Relaxed crystal structures

Li2MnTiO4 (I-4m2), relaxed in r2SCAN+U:
{"group": "I-4m2", "cell": {"a": 4.048, "c": 9.37}, "sites": [["Mn", "2a", 0, 0, 0], ["Li", "2b", 0, 0, 0.5], ["Ti", "2c", 0, 0.5, 0.25], ["Li", "2d", 0, 0.5, 0.75], ["O", "4e", 0, 0, 0.2486], ["O", "4f", 0, 0.5, 0.0441]]}

Rb3Li2Mn3O8 (C2/m), relaxed in r2SCAN+U:
{"group": "C2/m", "cell": {"a": 4.437, "b": 20.291, "c": 6.528, "beta": 112.85}, "sites": [["Rb", "2d", 0.5, 0, 0.5], ["Rb", "4h", 0, 0.1756, 0.5], ["Li", "4g", 0, 0.2637, 0], ["Mn", "2a", 0, 0, 0], ["Mn", "4g", 0, 0.1333, 0], ["O", "8j", 0.2879, 0.192, 0.1593], ["O", "8j", 0.949, 0.0686, 0.177]]}

Rb2Li3Mn3O8 (P222), relaxed in r2SCAN+U:
{"group": "P222", "cell": {"a": 5.427, "b": 5.385, "c": 9.199}, "sites": [["Mn", "1a", 0, 0, 0], ["Li", "1b", 0.5, 0, 0], ["Li", "1c", 0, 0.5, 0], ["Mn", "1d", 0, 0, 0.5], ["Mn", "1g", 0, 0.5, 0.5], ["Li", "1f", 0.5, 0, 0.5], ["Rb", "2t", 0.5, 0.5, 0.2708], ["O", "4u", 0.1945, 0.196, 0.089], ["O", "4u", 0.236, 0.2488, 0.5138]]}

Na2Li3Mn3O8 (P-4), relaxed in r2SCAN+U:
{"group": "P-4", "cell": {"a": 5.159, "c": 6.394}, "sites": [["Mn", "1a", 0, 0, 0], ["Li", "1b", 0, 0, 0.5], ["Li", "1c", 0.5, 0.5, 0], ["Li", "1d", 0.5, 0.5, 0.5], ["Mn", "2g", 0, 0.5, 0.7904], ["Na", "2g", 0, 0.5, 0.309], ["O", "4h", 0.2303, 0.7449, 0.8994], ["O", "4h", 0.1905, 0.3108, 0.6281]]}

Rb2Li3Mn3O8 (C222), relaxed in r2SCAN+U:
{"group": "C222", "cell": {"a": 4.849, "b": 11.848, "c": 10.121}, "sites": [["Mn", "2a", 0, 0, 0], ["Li", "2b", 0, 0.5, 0], ["Li", "2c", 0.5, 0, 0.5], ["Li", "2d", 0, 0, 0.5], ["Mn", "4i", 0, 0, 0.2589], ["Rb", "4k", 0.25, 0.25, 0.324], ["O", "8l", 0.2269, 0.0574, 0.131], ["O", "8l", 0.8057, 0.0772, 0.3742]]}

Rb3Li2Mn3O8 (P2), relaxed in r2SCAN+U:
{"group": "P2", "cell": {"a": 4.549, "b": 10.322, "c": 6.085, "beta": 102.14}, "sites": [["Mn", "1a", 0, 0, 0], ["Mn", "1a", 0, 0.2598, 0], ["Mn", "1a", 0, 0.7403, 0], ["Li", "1a", 0, 0.4996, 0], ["Li", "1c", 0.5, 0.4996, 0], ["Rb", "1d", 0.5, 0.3062, 0.5], ["Rb", "1d", 0.5, 0.9295, 0.5], ["Rb", "1b", 0, 0.6092, 0.5], ["O", "2e", 0.1807, 0.1328, 0.1894], ["O", "2e", 0.9463, 0.8657, 0.1977], ["O", "2e", 0.8264, 0.3753, 0.1461], ["O", "2e", 0.2652, 0.6257, 0.1335]]}

Na2Li3Mn3O8 (P2/m), relaxed in r2SCAN+U:
{"group": "P2/m", "cell": {"a": 5.721, "b": 2.881, "c": 9.928, "beta": 100.35}, "sites": [["Na", "2m", 0.1199, 0, 0.74], ["Li", "1b", 0, 0.5, 0], ["Li", "2m", 0.2863, 0, 0.4673], ["Mn", "1d", 0.5, 0, 0], ["Mn", "2n", 0.3666, 0.5, 0.2498], ["O", "2m", 0.2094, 0, 0.1291], ["O", "2m", 0.4645, 0, 0.652], ["O", "2n", 0.1546, 0.5, 0.3612], ["O", "2n", 0.3756, 0.5, 0.8788]]}

K2Li3Mn3O8 (C2), relaxed in r2SCAN+U:
{"group": "C2", "cell": {"a": 17.309, "b": 5.15, "c": 5.401, "beta": 103.57}, "sites": [["K", "4c", 0.1358, 0, 0.1534], ["Li", "2a", 0, 0.4861, 0], ["Li", "4c", 0.2425, 0.4905, 0.2321], ["Mn", "2b", 0, 0.4642, 0.5], ["Mn", "4c", 0.1585, 0.4946, 0.6568], ["O", "4c", 0.0772, 0.3847, 0.7974], ["O", "4c", 0.0794, 0.5514, 0.336], ["O", "4c", 0.211, 0.6864, 0.8984], ["O", "4c", 0.2148, 0.2763, 0.5396]]}

Rb2Li3Mn3O8 (F222), relaxed in r2SCAN+U:
{"group": "F222", "cell": {"a": 4.854, "b": 12.342, "c": 20.387}, "sites": [["Mn", "4a", 0, 0, 0], ["Li", "4b", 0, 0, 0.5], ["Li", "8g", 0, 0, 0.265], ["Mn", "8g", 0, 0, 0.1288], ["Rb", "8h", 0.25, 0.25, 0.1448], ["O", "16k", 0.2298, 0.0541, 0.0648], ["O", "16k", 0.8376, 0.0798, 0.187]]}

Cs2Li3Mn3O8 (F222), relaxed in r2SCAN+U:
{"group": "F222", "cell": {"a": 4.9, "b": 12.95, "c": 20.424}, "sites": [["Mn", "4a", 0, 0, 0], ["Li", "4b", 0, 0, 0.5], ["Li", "8g", 0, 0, 0.2649], ["Mn", "8g", 0, 0, 0.1289], ["Cs", "8h", 0.25, 0.25, 0.1463], ["O", "16k", 0.2286, 0.0507, 0.0647], ["O", "16k", 0.8351, 0.0749, 0.1871]]}
